Relaxed crystal structures

Ta2Be2Si (Cmcm), relaxed in r2SCAN+rVV10:
{"group": "Cmcm", "cell": {"a": 3.351, "b": 21.679, "c": 3.498}, "sites": [["Ta", "4c", 0, 0.069, 0.25], ["Ta", "4c", 0, 0.7909, 0.25], ["Be", "4c", 0, 0.4791, 0.25], ["Be", "4c", 0, 0.6739, 0.25], ["Si", "4c", 0, 0.3827, 0.25]]}

Ta4CoSi (P4/mcc), relaxed in r2SCAN+rVV10:
{"group": "P4/mcc", "cell": {"a": 6.158, "c": 4.958}, "sites": [["Ta", "8m", 0.1518, 0.6692, 0], ["Co", "2a", 0, 0, 0.25], ["Si", "2c", 0.5, 0.5, 0.25]]}

Ta2Si2N5 (P-6m2), relaxed in r2SCAN+rVV10:
{"group": "P-6m2", "cell": {"a": 2.94, "c": 13.324}, "sites": [["N", "1a", 0, 0, 0], ["Ta", "2h", "1/3", "2/3", 0.1067], ["N", "2g", 0, 0, 0.201], ["Si", "2g", 0, 0, 0.3319], ["N", "2h", "1/3", "2/3", 0.3685]]}

Ta2Si2CN4 (P-3m1), relaxed in r2SCAN+rVV10:
{"group": "P-3m1", "cell": {"a": 3.018, "c": 12.219}, "sites": [["C", "1a", 0, 0, 0], ["Ta", "2d", "1/3", "2/3", 0.1029], ["N", "2d", "2/3", "1/3", 0.2051], ["Si", "2d", "2/3", "1/3", 0.3477], ["N", "2d", "1/3", "2/3", 0.3854]]}

Ta3Si2N6 (P-3m1), relaxed in r2SCAN+rVV10:
{"group": "P-3m1", "cell": {"a": 2.96, "c": 15.278}, "sites": [["Ta", "1a", 0, 0, 0], ["N", "2d", "1/3", "2/3", 0.0894], ["Ta", "2d", "2/3", "1/3", 0.1781], ["N", "2d", "1/3", "2/3", 0.261], ["Si", "2d", "1/3", "2/3", 0.3752], ["N", "2d", "2/3", "1/3", 0.4065]]}

TaSiC2 (P3m1), relaxed in r2SCAN+rVV10:
{"group": "P3m1", "cell": {"a": 3.114, "c": 15.522}, "sites": [["C", "1a", 0, 0, 0], ["Ta", "1b", "1/3", "2/3", 0.113], ["C", "1c", "2/3", "1/3", 0.1894], ["Ta", "1a", 0, 0, 0.2716], ["C", "1b", "1/3", "2/3", 0.3559], ["Ta", "1c", "2/3", "1/3", 0.4434], ["C", "1a", 0, 0, 0.5164], ["Si", "1a", 0, 0, 0.6338], ["C", "1b", "1/3", "2/3", 0.6754], ["Si", "1b", "1/3", "2/3", 0.7949], ["C", "1c", "2/3", "1/3", 0.8368], ["Si", "1c", "2/3", "1/3", 0.9564]]}

Ta2SiCS4 (P-3m1), relaxed in r2SCAN+rVV10:
{"group": "P-3m1", "cell": {"a": 3.278, "c": 14.456}, "sites": [["C", "1a", 0, 0, 0], ["Ta", "2d", "1/3", "2/3", 0.0816], ["S", "2d", "2/3", "1/3", 0.1925], ["S", "2d", "1/3", "2/3", 0.4091], ["Si", "1b", 0, 0, 0.5]]}

Ta3SiC2S4 (P-3m1), relaxed in r2SCAN+rVV10:
{"group": "P-3m1", "cell": {"a": 3.255, "c": 17.015}, "sites": [["Ta", "1a", 0, 0, 0], ["C", "2d", "1/3", "2/3", 0.0749], ["Ta", "2d", "2/3", "1/3", 0.1427], ["S", "2c", 0, 0, 0.2376], ["S", "2d", "2/3", "1/3", 0.4225], ["Si", "1b", 0, 0, 0.5]]}

Ta2Si2CN4 (P-6m2), relaxed in r2SCAN+rVV10:
{"group": "P-6m2", "cell": {"a": 2.972, "c": 13.321}, "sites": [["C", "1a", 0, 0, 0], ["Ta", "2h", "1/3", "2/3", 0.1073], ["N", "2g", 0, 0, 0.2012], ["Si", "2g", 0, 0, 0.332], ["N", "2h", "1/3", "2/3", 0.3678]]}

Ta2Si2C3P2 (P-3m1), relaxed in r2SCAN+rVV10:
{"group": "P-3m1", "cell": {"a": 3.211, "c": 13.02}, "sites": [["C", "1a", 0, 0, 0], ["Ta", "2d", "1/3", "2/3", 0.0912], ["P", "2d", "2/3", "1/3", 0.2187], ["Si", "2d", "2/3", "1/3", 0.3887], ["C", "2c", 0, 0, 0.4369]]}

Ta2SiCS4 (P-3m1), relaxed in r2SCAN+rVV10:
{"group": "P-3m1", "cell": {"a": 3.236, "c": 14.675}, "sites": [["C", "1a", 0, 0, 0], ["Ta", "2d", "1/3", "2/3", 0.0837], ["S", "2c", 0, 0, 0.1953], ["S", "2d", "1/3", "2/3", 0.4099], ["Si", "1b", 0, 0, 0.5]]}

Ta2SiNS4 (P-3m1), relaxed in r2SCAN+rVV10:
{"group": "P-3m1", "cell": {"a": 3.293, "c": 14.327}, "sites": [["N", "1a", 0, 0, 0], ["Ta", "2d", "1/3", "2/3", 0.0787], ["S", "2d", "2/3", "1/3", 0.1887], ["S", "2d", "1/3", "2/3", 0.4085], ["Si", "1b", 0, 0, 0.5]]}

Ta2Si2CN4 (P-3m1), relaxed in LDA:
{"group": "P-3m1", "cell": {"a": 2.999, "c": 12.073}, "sites": [["C", "1a", 0, 0, 0], ["Ta", "2d", "1/3", "2/3", 0.1034], ["N", "2d", "2/3", "1/3", 0.2062], ["Si", "2d", "2/3", "1/3", 0.3502], ["N", "2d", "1/3", "2/3", 0.388]]}
